Relaxed structures from a DFT study of As on Si's site at the Si core of the basal 30° Shockley partial in SiC (P63mc)

They can include metastable forms and reference structures, such as a clean host or a free molecule. Learned potentials proposed many of the starting structures, and made any amorphous part.

The defect in the perfect supercell (AsC448Si447, charge +1), relaxed in r2SCAN:
896
Lattice="18.6574 -20.1532 -1.5388 18.6574 20.1532 1.5388 0 0 12.3107" pbc="T T T"
As 18.657 -20.149 -1.538
Si 17.754 -17.615 0.024
C 17.769 -15.735 0
Si 15.987 -15.109 0
Si 21.327 -15.109 0.003
C 15.992 -13.226 0
C 21.323 -13.226 0
Si 14.213 -12.594 0
Si 19.547 -12.592 0.001
Si 24.879 -12.595 0
C 14.215 -10.701 0
C 19.546 -10.701 0
C 24.877 -10.701 0
Si 10.66 -10.078 0
Si 15.991 -10.076 0
Si 21.324 -10.076 0
Si 26.654 -10.078 0
C 10.661 -8.189 0
C 15.992 -8.189 0
C 21.323 -8.189 0
C 26.654 -8.189 0
Si 7.108 -7.56 0
Si 12.438 -7.558 0
Si 17.769 -7.557 0
Si 23.1 -7.557 0
Si 28.43 -7.559 0
C 7.108 -5.664 0
C 12.438 -5.664 0
C 17.769 -5.664 0
C 23.1 -5.664 0
C 28.43 -5.664 0
Si 5.333 -5.043 0
Si 10.662 -5.04 0
Si 15.992 -5.039 0
Si 21.323 -5.04 0
Si 26.652 -5.04 0
Si 31.981 -5.043 0
C 5.331 -3.151 0
C 10.661 -3.151 0
C 15.992 -3.151 0
C 21.323 -3.151 0
C 26.653 -3.151 0
C 31.983 -3.151 0
Si 3.559 -2.525 0
Si 8.886 -2.52 0
Si 14.216 -2.52 0
Si 19.546 -2.52 0
Si 24.875 -2.52 0
Si 30.203 -2.521 0
C 3.555 -0.626 0
C 8.885 -0.625 0
C 14.215 -0.626 0
C 19.546 -0.626 0
C 24.876 -0.626 0
C 30.206 -0.625 0
C 35.503 -0.637 0
Si 5.341 0 0
Si 10.664 -0.001 0
Si 15.993 -0.002 0
Si 21.322 -0.002 0
Si 26.651 -0.001 0
Si 31.976 0.001 0
C 18.657 -18.264 1.54
Si 20.438 -17.628 1.543
C 15.103 -15.739 1.539
C 20.434 -15.739 1.539
Si 18.659 -15.109 1.542
C 13.326 -13.227 1.539
C 18.657 -13.226 1.539
C 23.989 -13.227 1.539
Si 16.88 -12.593 1.54
Si 22.213 -12.593 1.54
C 11.549 -10.702 1.539
C 16.88 -10.701 1.539
C 22.212 -10.701 1.539
Si 13.326 -10.077 1.539
Si 18.657 -10.076 1.539
Si 23.989 -10.077 1.539
C 7.996 -8.189 1.539
C 13.326 -8.189 1.539
C 18.657 -8.189 1.539
C 23.988 -8.189 1.539
C 29.319 -8.189 1.539
Si 9.773 -7.559 1.539
Si 15.103 -7.557 1.539
Si 20.434 -7.557 1.539
Si 25.765 -7.558 1.539
C 9.773 -5.664 1.539
C 15.103 -5.664 1.539
C 20.434 -5.664 1.539
C 25.765 -5.664 1.539
C 31.095 -5.664 1.539
Si 7.998 -5.041 1.539
Si 13.327 -5.04 1.539
Si 18.657 -5.039 1.539
Si 23.988 -5.04 1.539
Si 29.317 -5.041 1.539
C 7.996 -3.151 1.539
C 13.327 -3.151 1.539
C 18.657 -3.152 1.539
C 23.988 -3.151 1.539
C 29.318 -3.151 1.539
Si 6.222 -2.522 1.54
Si 11.551 -2.52 1.539
Si 16.881 -2.52 1.539
Si 22.211 -2.52 1.539
Si 27.54 -2.52 1.539
Si 32.866 -2.525 1.54
C 6.22 -0.625 1.539
C 11.55 -0.625 1.539
C 16.881 -0.626 1.539
C 22.211 -0.626 1.539
C 27.541 -0.625 1.539
C 32.869 -0.627 1.538
Si 2.697 0.007 1.544
Si 8 -0.001 1.539
Si 13.328 -0.002 1.539
Si 18.658 -0.002 1.539
Si 23.987 -0.002 1.539
Si 29.315 -0.001 1.539
C 2.667 1.889 1.54
C 7.997 1.887 1.539
C 13.327 1.887 1.539
C 18.657 1.887 1.539
C 23.988 1.887 1.539
C 29.318 1.887 1.539
C 34.648 1.889 1.54
Si 4.452 2.523 1.54
Si 9.776 2.519 1.539
Si 15.104 2.518 1.539
Si 20.434 2.517 1.539
Si 25.763 2.518 1.539
Si 31.091 2.521 1.54
C 4.443 4.414 1.539
C 9.773 4.413 1.539
C 15.104 4.412 1.539
C 20.434 4.412 1.539
C 25.764 4.413 1.539
C 31.095 4.414 1.539
Si 7.999 5.038 1.539
Si 13.328 5.036 1.539
Si 18.657 5.035 1.539
Si 23.987 5.036 1.539
Si 29.316 5.038 1.539
C 7.997 6.926 1.539
C 13.327 6.925 1.539
C 18.657 6.925 1.539
C 23.988 6.925 1.539
C 29.318 6.926 1.539
Si 11.551 7.556 1.539
Si 16.881 7.555 1.539
Si 22.211 7.555 1.539
Si 27.54 7.557 1.539
C 11.55 9.451 1.539
C 16.881 9.451 1.539
C 22.211 9.451 1.539
C 27.541 9.451 1.539
Si 13.327 10.073 1.539
Si 18.657 10.072 1.539
Si 23.988 10.073 1.539
C 13.327 11.963 1.539
C 18.657 11.964 1.539
C 23.988 11.963 1.539
Si 15.102 12.591 1.539
Si 20.435 12.59 1.539
C 15.103 14.489 1.539
C 20.434 14.49 1.539
Si 18.657 15.103 1.539
C 18.657 17.008 1.539
Si 16.87 17.602 1.539
C 0.906 -0.637 1.569
Si 34.628 0.007 1.563
Si 17.765 -17.629 3.083
C 17.769 -15.738 3.078
Si 15.99 -15.112 3.079
Si 21.326 -15.112 3.079
C 15.992 -13.226 3.078
C 21.323 -13.227 3.078
Si 14.213 -12.594 3.078
Si 19.547 -12.593 3.078
Si 24.879 -12.595 3.078
C 14.215 -10.701 3.078
C 19.546 -10.701 3.078
C 24.877 -10.701 3.078
Si 10.66 -10.078 3.078
Si 15.991 -10.076 3.078
Si 21.323 -10.076 3.078
Si 26.654 -10.078 3.078
C 10.661 -8.189 3.078
C 15.992 -8.189 3.078
C 21.323 -8.189 3.078
C 26.654 -8.189 3.078
Si 7.108 -7.56 3.078
Si 12.438 -7.558 3.078
Si 17.769 -7.557 3.078
Si 23.1 -7.558 3.078
Si 28.43 -7.559 3.078
C 7.108 -5.664 3.078
C 12.438 -5.664 3.078
C 17.769 -5.664 3.078
C 23.1 -5.664 3.078
C 28.43 -5.664 3.078
Si 5.333 -5.043 3.079
Si 10.662 -5.04 3.078
Si 15.992 -5.039 3.078
Si 21.323 -5.039 3.078
Si 26.652 -5.04 3.078
Si 31.982 -5.042 3.079
C 5.332 -3.152 3.078
C 10.661 -3.151 3.078
C 15.992 -3.151 3.078
C 21.323 -3.151 3.078
C 26.653 -3.151 3.078
C 31.983 -3.152 3.079
Si 3.559 -2.525 3.081
Si 8.886 -2.52 3.078
Si 14.216 -2.52 3.078
Si 19.546 -2.52 3.078
Si 24.875 -2.52 3.078
Si 30.204 -2.521 3.078
C 3.555 -0.627 3.081
C 8.885 -0.625 3.078
C 14.215 -0.626 3.078
C 19.546 -0.626 3.078
C 24.876 -0.626 3.078
C 30.206 -0.626 3.078
C 35.537 -0.626 3.079
Si 5.338 0 3.079
Si 10.664 -0.002 3.078
Si 15.993 -0.002 3.078
Si 21.322 -0.002 3.078
Si 26.651 -0.001 3.078
Si 31.977 -0.001 3.081
Si 37.303 0.007 3.106
C 5.332 1.887 3.078
C 10.662 1.887 3.078
C 15.992 1.887 3.078
C 21.323 1.887 3.078
C 26.653 1.887 3.078
C 31.983 1.887 3.078
Si 7.112 2.52 3.078
Si 12.44 2.518 3.078
Si 17.769 2.517 3.078
Si 23.099 2.518 3.078
Si 28.427 2.519 3.078
Si 33.754 2.524 3.083
C 7.108 4.413 3.078
C 12.439 4.413 3.078
C 17.769 4.412 3.078
C 23.099 4.413 3.078
C 28.43 4.413 3.078
Si 5.334 5.04 3.079
Si 10.663 5.037 3.078
Si 15.992 5.036 3.078
Si 21.322 5.036 3.078
Si 26.651 5.037 3.078
Si 31.98 5.04 3.078
C 10.662 6.926 3.078
C 15.992 6.925 3.078
C 21.323 6.925 3.078
C 26.653 6.926 3.078
Si 8.886 7.557 3.078
Si 14.216 7.555 3.078
Si 19.546 7.555 3.078
Si 24.875 7.556 3.078
Si 30.205 7.558 3.078
C 8.885 9.451 3.078
C 14.215 9.451 3.078
C 19.546 9.451 3.078
C 24.876 9.451 3.078
Si 10.662 10.075 3.078
Si 15.992 10.072 3.078
Si 21.323 10.072 3.078
Si 26.653 10.075 3.078
C 15.992 11.964 3.078
C 21.323 11.964 3.078
Si 12.438 12.593 3.078
Si 17.769 12.59 3.078
Si 23.101 12.592 3.078
C 17.769 14.49 3.078
C 23.101 14.489 3.078
Si 15.989 15.105 3.079
Si 21.326 15.105 3.079
C 15.99 17 3.08
C 21.325 17 3.079
Si 19.551 17.602 3.086
C 18.658 -18.266 4.617
Si 20.436 -17.631 4.617
C 15.103 -15.739 4.617
C 20.434 -15.739 4.617
Si 18.659 -15.111 4.617
C 13.326 -13.227 4.617
C 18.657 -13.226 4.617
C 23.989 -13.227 4.616
Si 16.88 -12.593 4.617
Si 22.213 -12.594 4.617
C 11.549 -10.702 4.617
C 16.88 -10.701 4.617
C 22.212 -10.701 4.617
Si 13.326 -10.077 4.617
Si 18.657 -10.076 4.617
Si 23.989 -10.077 4.617
C 7.996 -8.189 4.617
C 13.326 -8.189 4.617
C 18.657 -8.189 4.617
C 23.988 -8.189 4.617
C 29.319 -8.189 4.617
Si 9.773 -7.559 4.617
Si 15.103 -7.558 4.617
Si 20.434 -7.557 4.617
Si 25.765 -7.558 4.617
C 9.773 -5.664 4.617
C 15.103 -5.664 4.617
C 20.434 -5.664 4.617
C 25.765 -5.664 4.617
C 31.095 -5.664 4.617
Si 7.997 -5.041 4.617
Si 13.327 -5.04 4.617
Si 18.657 -5.039 4.617
Si 23.988 -5.04 4.617
Si 29.317 -5.041 4.617
C 7.996 -3.151 4.617
C 13.327 -3.151 4.617
C 18.657 -3.152 4.617
C 23.988 -3.151 4.617
C 29.318 -3.151 4.617
Si 6.222 -2.521 4.617
Si 11.551 -2.52 4.617
Si 16.881 -2.52 4.617
Si 22.211 -2.52 4.617
Si 27.54 -2.52 4.617
Si 32.869 -2.522 4.617
C 0.891 -0.627 4.618
C 6.22 -0.626 4.617
C 11.55 -0.625 4.617
C 16.881 -0.626 4.617
C 22.211 -0.626 4.617
C 27.541 -0.625 4.617
C 32.872 -0.625 4.617
Si 2.669 0.001 4.62
Si 8 -0.001 4.617
Si 13.328 -0.002 4.617
Si 18.658 -0.002 4.617
Si 23.987 -0.002 4.617
Si 29.315 -0.001 4.617
Si 34.643 0 4.622
C 2.666 1.888 4.617
C 7.997 1.887 4.617
C 13.327 1.887 4.617
C 18.657 1.887 4.617
C 23.988 1.887 4.617
C 29.318 1.887 4.617
C 34.649 1.888 4.617
Si 4.446 2.521 4.618
Si 9.776 2.519 4.617
Si 15.104 2.518 4.617
Si 20.434 2.517 4.617
Si 25.763 2.518 4.617
Si 31.091 2.52 4.617
C 4.443 4.414 4.617
C 9.774 4.413 4.617
C 15.104 4.412 4.617
C 20.434 4.412 4.617
C 25.764 4.413 4.617
C 31.095 4.414 4.617
Si 7.999 5.038 4.617
Si 13.328 5.036 4.617
Si 18.657 5.035 4.617
Si 23.987 5.036 4.617
Si 29.316 5.038 4.617
C 7.997 6.926 4.617
C 13.327 6.925 4.617
C 18.657 6.925 4.617
C 23.988 6.925 4.617
C 29.318 6.926 4.617
Si 11.551 7.556 4.617
Si 16.881 7.555 4.617
Si 22.211 7.555 4.617
Si 27.54 7.557 4.617
C 11.55 9.451 4.617
C 16.881 9.451 4.617
C 22.211 9.451 4.617
C 27.541 9.451 4.617
Si 13.327 10.073 4.617
Si 18.657 10.072 4.617
Si 23.988 10.073 4.617
C 13.327 11.964 4.617
C 18.657 11.963 4.617
C 23.988 11.964 4.617
Si 15.103 12.591 4.617
Si 20.435 12.591 4.617
C 15.103 14.489 4.618
C 20.434 14.489 4.617
Si 18.657 15.105 4.619
C 18.657 17 4.62
Si 16.878 17.628 4.62
Si 17.765 -17.629 6.15
C 17.769 -15.738 6.155
Si 15.99 -15.112 6.155
Si 21.326 -15.112 6.154
C 15.992 -13.226 6.155
C 21.323 -13.227 6.155
Si 14.213 -12.594 6.155
Si 19.547 -12.593 6.155
Si 24.879 -12.595 6.155
C 14.215 -10.701 6.155
C 19.546 -10.701 6.155
C 24.877 -10.701 6.155
Si 10.66 -10.078 6.155
Si 15.991 -10.076 6.155
Si 21.323 -10.076 6.155
Si 26.654 -10.078 6.155
C 10.661 -8.189 6.155
C 15.992 -8.189 6.155
C 21.323 -8.189 6.155
C 26.654 -8.189 6.155
Si 7.108 -7.559 6.155
Si 12.438 -7.558 6.155
Si 17.769 -7.557 6.155
Si 23.1 -7.558 6.155
Si 28.43 -7.559 6.156
C 7.108 -5.664 6.156
C 12.438 -5.664 6.155
C 17.769 -5.664 6.155
C 23.1 -5.664 6.155
C 28.43 -5.664 6.155
Si 5.333 -5.042 6.156
Si 10.662 -5.04 6.155
Si 15.992 -5.039 6.155
Si 21.323 -5.04 6.155
Si 26.652 -5.04 6.155
Si 31.982 -5.042 6.156
C 5.331 -3.151 6.156
C 10.661 -3.151 6.156
C 15.992 -3.151 6.155
C 21.323 -3.151 6.155
C 26.653 -3.151 6.155
C 31.984 -3.151 6.156
Si 3.557 -2.522 6.156
Si 8.886 -2.52 6.156
Si 14.216 -2.52 6.155
Si 19.546 -2.52 6.155
Si 24.875 -2.52 6.155
Si 30.204 -2.521 6.155
C 3.554 -0.625 6.156
C 8.885 -0.625 6.155
C 14.215 -0.626 6.155
C 19.546 -0.626 6.155
C 24.876 -0.626 6.155
C 30.206 -0.625 6.155
C 35.538 -0.626 6.156
Si -0.003 0 6.156
Si 5.335 0 6.156
Si 10.664 -0.002 6.155
Si 15.993 -0.002 6.155
Si 21.322 -0.002 6.155
Si 26.651 -0.001 6.155
Si 31.979 -0.001 6.155
C 5.331 1.888 6.155
C 10.662 1.887 6.155
C 15.992 1.887 6.155
C 21.323 1.887 6.155
C 26.653 1.887 6.155
C 31.983 1.888 6.155
Si 7.111 2.52 6.155
Si 12.44 2.518 6.155
Si 17.769 2.517 6.155
Si 23.099 2.518 6.155
Si 28.427 2.519 6.155
Si 33.756 2.522 6.155
C 7.108 4.413 6.155
C 12.439 4.413 6.155
C 17.769 4.412 6.155
C 23.099 4.413 6.155
C 28.43 4.413 6.155
Si 5.334 5.039 6.155
Si 10.663 5.037 6.155
Si 15.992 5.036 6.155
Si 21.322 5.036 6.155
Si 26.651 5.037 6.155
Si 31.981 5.04 6.155
C 10.662 6.926 6.155
C 15.992 6.925 6.155
C 21.323 6.925 6.155
C 26.653 6.926 6.155
Si 8.886 7.557 6.155
Si 14.216 7.555 6.155
Si 19.546 7.555 6.155
Si 24.875 7.556 6.155
Si 30.205 7.558 6.155
C 8.885 9.451 6.155
C 14.215 9.451 6.155
C 19.546 9.451 6.155
C 24.876 9.451 6.156
Si 10.662 10.075 6.155
Si 15.992 10.072 6.156
Si 21.323 10.073 6.155
Si 26.653 10.075 6.156
C 15.992 11.963 6.156
C 21.323 11.963 6.156
Si 12.438 12.593 6.156
Si 17.768 12.591 6.156
Si 23.1 12.592 6.156
C 17.768 14.489 6.156
C 23.1 14.489 6.156
Si 15.991 15.11 6.156
Si 21.325 15.109 6.156
C 15.992 17.002 6.156
C 21.323 17.002 6.156
Si 19.548 17.628 6.159
C 18.657 -18.264 7.693
Si 20.438 -17.629 7.69
C 15.103 -15.739 7.694
C 20.434 -15.739 7.694
Si 18.659 -15.109 7.691
C 13.326 -13.227 7.694
C 18.657 -13.226 7.694
C 23.989 -13.227 7.694
Si 16.88 -12.593 7.694
Si 22.213 -12.593 7.693
C 11.549 -10.702 7.694
C 16.88 -10.701 7.694
C 22.212 -10.701 7.694
Si 13.326 -10.077 7.694
Si 18.657 -10.076 7.694
Si 23.989 -10.077 7.694
C 7.996 -8.189 7.694
C 13.326 -8.189 7.694
C 18.657 -8.189 7.694
C 23.988 -8.189 7.694
C 29.319 -8.189 7.694
Si 9.773 -7.559 7.694
Si 15.103 -7.557 7.694
Si 20.434 -7.557 7.694
Si 25.765 -7.558 7.694
C 9.773 -5.664 7.694
C 15.103 -5.664 7.694
C 20.434 -5.664 7.694
C 25.765 -5.664 7.694
C 31.095 -5.664 7.694
Si 7.997 -5.041 7.694
Si 13.327 -5.04 7.694
Si 18.657 -5.039 7.694
Si 23.988 -5.04 7.694
Si 29.317 -5.041 7.694
C 7.996 -3.151 7.694
C 13.327 -3.151 7.694
C 18.657 -3.152 7.694
C 23.988 -3.151 7.694
C 29.318 -3.151 7.694
Si 6.222 -2.521 7.694
Si 11.551 -2.52 7.694
Si 16.881 -2.52 7.694
Si 22.211 -2.52 7.694
Si 27.54 -2.52 7.694
Si 32.869 -2.522 7.694
C 0.891 -0.627 7.693
C 6.22 -0.626 7.694
C 11.55 -0.625 7.694
C 16.881 -0.626 7.694
C 22.211 -0.626 7.694
C 27.541 -0.625 7.694
C 32.871 -0.625 7.694
Si 2.669 0.001 7.691
Si 8 -0.001 7.694
Si 13.328 -0.002 7.694
Si 18.658 -0.002 7.694
Si 23.987 -0.002 7.694
Si 29.315 -0.001 7.694
Si 34.643 0 7.689
C 2.666 1.888 7.694
C 7.997 1.887 7.694
C 13.327 1.887 7.694
C 18.657 1.887 7.694
C 23.988 1.887 7.694
C 29.318 1.887 7.694
C 34.649 1.888 7.694
Si 4.446 2.521 7.693
Si 9.776 2.519 7.694
Si 15.104 2.518 7.694
Si 20.434 2.517 7.694
Si 25.763 2.518 7.694
Si 31.091 2.52 7.693
C 4.443 4.414 7.694
C 9.774 4.413 7.694
C 15.104 4.412 7.694
C 20.434 4.412 7.694
C 25.764 4.413 7.694
C 31.095 4.414 7.694
Si 7.999 5.038 7.694
Si 13.328 5.036 7.694
Si 18.657 5.035 7.694
Si 23.987 5.036 7.694
Si 29.316 5.038 7.694
C 7.997 6.926 7.694
C 13.327 6.925 7.694
C 18.657 6.925 7.694
C 23.988 6.925 7.694
C 29.318 6.926 7.694
Si 11.551 7.556 7.694
Si 16.881 7.555 7.694
Si 22.211 7.555 7.694
Si 27.54 7.557 7.694
C 11.55 9.451 7.694
C 16.881 9.451 7.694
C 22.211 9.451 7.694
C 27.541 9.451 7.694
Si 13.327 10.074 7.694
Si 18.657 10.072 7.694
Si 23.988 10.074 7.694
C 13.327 11.964 7.694
C 18.657 11.963 7.694
C 23.988 11.964 7.694
Si 15.103 12.592 7.694
Si 20.434 12.591 7.694
C 15.103 14.489 7.694
C 20.434 14.489 7.694
Si 18.658 15.109 7.694
C 18.657 17.001 7.694
Si 16.879 17.631 7.694
Si 17.754 -17.615 9.21
C 17.769 -15.735 9.233
Si 15.987 -15.109 9.233
Si 21.327 -15.109 9.23
C 15.991 -13.226 9.233
C 21.323 -13.226 9.233
Si 14.213 -12.594 9.233
Si 19.547 -12.592 9.232
Si 24.879 -12.595 9.233
C 14.215 -10.701 9.233
C 19.546 -10.701 9.233
C 24.877 -10.701 9.233
Si 10.66 -10.078 9.233
Si 15.991 -10.076 9.233
Si 21.324 -10.076 9.233
Si 26.654 -10.078 9.233
C 10.661 -8.189 9.233
C 15.992 -8.189 9.233
C 21.323 -8.189 9.233
C 26.654 -8.189 9.233
Si 7.108 -7.56 9.233
Si 12.438 -7.558 9.233
Si 17.769 -7.557 9.233
Si 23.1 -7.557 9.233
Si 28.43 -7.559 9.233
C 7.108 -5.664 9.233
C 12.438 -5.664 9.233
C 17.769 -5.664 9.233
C 23.1 -5.664 9.233
C 28.43 -5.664 9.233
Si 5.333 -5.043 9.233
Si 10.662 -5.04 9.233
Si 15.992 -5.039 9.233
Si 21.323 -5.04 9.233
Si 26.652 -5.04 9.233
Si 31.982 -5.042 9.233
C 5.331 -3.152 9.233
C 10.661 -3.151 9.233
C 15.992 -3.151 9.233
C 21.323 -3.151 9.233
C 26.653 -3.151 9.233
C 31.983 -3.152 9.233
Si 3.559 -2.525 9.23
Si 8.886 -2.52 9.233
Si 14.216 -2.52 9.233
Si 19.546 -2.52 9.233
Si 24.875 -2.52 9.233
Si 30.204 -2.521 9.233
C 3.555 -0.627 9.231
C 8.885 -0.625 9.233
C 14.215 -0.626 9.233
C 19.546 -0.626 9.233
C 24.876 -0.626 9.233
C 30.206 -0.626 9.233
C 35.537 -0.626 9.233
Si 5.338 0 9.232
Si 10.664 -0.002 9.233
Si 15.993 -0.002 9.233
Si 21.322 -0.002 9.233
Si 26.651 -0.001 9.233
Si 31.977 -0.001 9.23
Si 37.303 0.007 9.206
C 5.331 1.887 9.232
C 10.662 1.887 9.233
C 15.992 1.887 9.233
C 21.323 1.887 9.233
C 26.653 1.887 9.233
C 31.983 1.887 9.233
Si 7.112 2.52 9.233
Si 12.44 2.518 9.233
Si 17.769 2.517 9.233
Si 23.099 2.518 9.233
Si 28.427 2.519 9.233
Si 33.753 2.524 9.228
C 7.108 4.413 9.233
C 12.439 4.413 9.233
C 17.769 4.412 9.233
C 23.099 4.413 9.233
C 28.43 4.413 9.233
Si 5.334 5.04 9.232
Si 10.663 5.037 9.233
Si 15.992 5.036 9.233
Si 21.322 5.036 9.233
Si 26.651 5.037 9.233
Si 31.98 5.04 9.233
C 10.662 6.926 9.233
C 15.992 6.925 9.233
C 21.323 6.925 9.233
C 26.653 6.926 9.233
Si 8.886 7.557 9.233
Si 14.216 7.555 9.233
Si 19.546 7.555 9.233
Si 24.875 7.556 9.233
Si 30.205 7.558 9.233
C 8.885 9.451 9.233
C 14.215 9.451 9.233
C 19.546 9.451 9.233
C 24.876 9.451 9.233
Si 10.662 10.075 9.233
Si 15.992 10.072 9.233
Si 21.323 10.073 9.233
Si 26.653 10.075 9.233
C 15.992 11.963 9.233
C 21.323 11.963 9.233
Si 12.438 12.593 9.233
Si 17.768 12.591 9.233
Si 23.1 12.592 9.233
C 17.768 14.488 9.232
C 23.1 14.489 9.233
Si 15.991 15.11 9.233
Si 21.325 15.109 9.232
C 15.992 17.002 9.233
C 21.323 17.002 9.233
Si 19.548 17.628 9.23
C 0.906 -0.637 10.742
Si 34.628 0.007 10.749
C 18.657 -18.224 10.772
Si 20.463 -17.615 10.772
C 15.103 -15.739 10.772
C 20.434 -15.735 10.772
Si 18.657 -15.107 10.772
C 13.326 -13.227 10.772
C 18.657 -13.226 10.772
C 23.989 -13.227 10.772
Si 16.879 -12.592 10.772
Si 22.213 -12.593 10.772
C 11.549 -10.702 10.772
C 16.88 -10.701 10.772
C 22.212 -10.701 10.772
Si 13.326 -10.077 10.772
Si 18.657 -10.076 10.772
Si 23.989 -10.077 10.772
C 7.996 -8.189 10.772
C 13.326 -8.189 10.772
C 18.657 -8.189 10.772
C 23.988 -8.189 10.772
C 29.319 -8.189 10.772
Si 9.773 -7.559 10.772
Si 15.103 -7.557 10.772
Si 20.434 -7.557 10.772
Si 25.765 -7.558 10.772
C 9.773 -5.664 10.772
C 15.103 -5.664 10.772
C 20.434 -5.664 10.772
C 25.765 -5.664 10.772
C 31.095 -5.664 10.772
Si 7.998 -5.041 10.772
Si 13.327 -5.04 10.772
Si 18.657 -5.039 10.772
Si 23.988 -5.04 10.772
Si 29.317 -5.041 10.772
C 7.996 -3.151 10.772
C 13.327 -3.151 10.772
C 18.657 -3.152 10.772
C 23.988 -3.151 10.772
C 29.318 -3.151 10.772
Si 6.222 -2.522 10.772
Si 11.551 -2.52 10.772
Si 16.881 -2.52 10.772
Si 22.211 -2.52 10.772
Si 27.54 -2.52 10.772
Si 32.866 -2.525 10.771
C 6.22 -0.626 10.772
C 11.55 -0.625 10.772
C 16.881 -0.626 10.772
C 22.211 -0.626 10.772
C 27.541 -0.625 10.772
C 32.869 -0.627 10.773
Si 2.697 0.007 10.767
Si 8 -0.001 10.772
Si 13.328 -0.002 10.772
Si 18.658 -0.002 10.772
Si 23.987 -0.002 10.772
Si 29.315 -0.001 10.772
C 2.667 1.889 10.771
C 7.997 1.887 10.772
C 13.327 1.887 10.772
C 18.657 1.887 10.772
C 23.988 1.887 10.772
C 29.318 1.887 10.772
C 34.648 1.889 10.771
Si 4.452 2.524 10.771
Si 9.776 2.519 10.772
Si 15.104 2.518 10.772
Si 20.434 2.517 10.772
Si 25.763 2.518 10.772
Si 31.091 2.521 10.771
C 4.443 4.414 10.772
C 9.773 4.413 10.772
C 15.104 4.412 10.772
C 20.434 4.412 10.772
C 25.764 4.413 10.772
C 31.095 4.414 10.772
Si 7.999 5.038 10.772
Si 13.328 5.036 10.772
Si 18.657 5.035 10.772
Si 23.987 5.036 10.772
Si 29.316 5.038 10.772
C 7.997 6.926 10.772
C 13.327 6.925 10.772
C 18.657 6.925 10.772
C 23.988 6.925 10.772
C 29.318 6.926 10.772
Si 11.551 7.556 10.772
Si 16.881 7.555 10.772
Si 22.211 7.555 10.772
Si 27.54 7.557 10.772
C 11.55 9.451 10.772
C 16.881 9.451 10.772
C 22.211 9.451 10.772
C 27.541 9.451 10.772
Si 13.327 10.073 10.772
Si 18.657 10.072 10.772
Si 23.988 10.073 10.772
C 13.327 11.964 10.772
C 18.657 11.964 10.772
C 23.988 11.964 10.772
Si 15.103 12.591 10.771
Si 20.435 12.591 10.771
C 15.103 14.489 10.771
C 20.434 14.489 10.772
Si 18.657 15.105 10.769
C 18.657 17 10.769
Si 16.878 17.628 10.77
C 5.332 1.888 12.311
C 10.662 1.887 12.311
C 15.992 1.887 12.311
C 21.323 1.887 12.311
C 26.653 1.887 12.311
C 31.983 1.887 12.311
Si 7.113 2.52 12.311
Si 12.44 2.518 12.311
Si 17.769 2.517 12.311
Si 23.099 2.518 12.311
Si 28.427 2.519 12.311
Si 33.753 2.524 12.311
C 7.108 4.413 12.311
C 12.439 4.413 12.311
C 17.769 4.412 12.311
C 23.099 4.413 12.311
C 28.43 4.413 12.311
Si 5.334 5.04 12.311
Si 10.663 5.037 12.311
Si 15.992 5.036 12.311
Si 21.322 5.036 12.311
Si 26.651 5.037 12.311
Si 31.98 5.04 12.311
C 10.662 6.926 12.311
C 15.992 6.925 12.311
C 21.323 6.925 12.311
C 26.653 6.926 12.311
Si 8.886 7.557 12.311
Si 14.216 7.555 12.311
Si 19.546 7.555 12.311
Si 24.875 7.556 12.311
Si 30.205 7.558 12.311
C 8.885 9.451 12.311
C 14.215 9.451 12.311
C 19.546 9.451 12.311
C 24.876 9.451 12.311
Si 10.662 10.075 12.311
Si 15.992 10.072 12.311
Si 21.323 10.072 12.311
Si 26.653 10.075 12.311
C 15.992 11.964 12.311
C 21.323 11.964 12.311
Si 12.438 12.593 12.311
Si 17.769 12.59 12.311
Si 23.101 12.592 12.311
C 17.769 14.49 12.311
C 23.101 14.489 12.311
Si 15.989 15.105 12.309
Si 21.326 15.105 12.31
C 15.99 17 12.309
C 21.326 17 12.31
Si 19.551 17.602 12.303
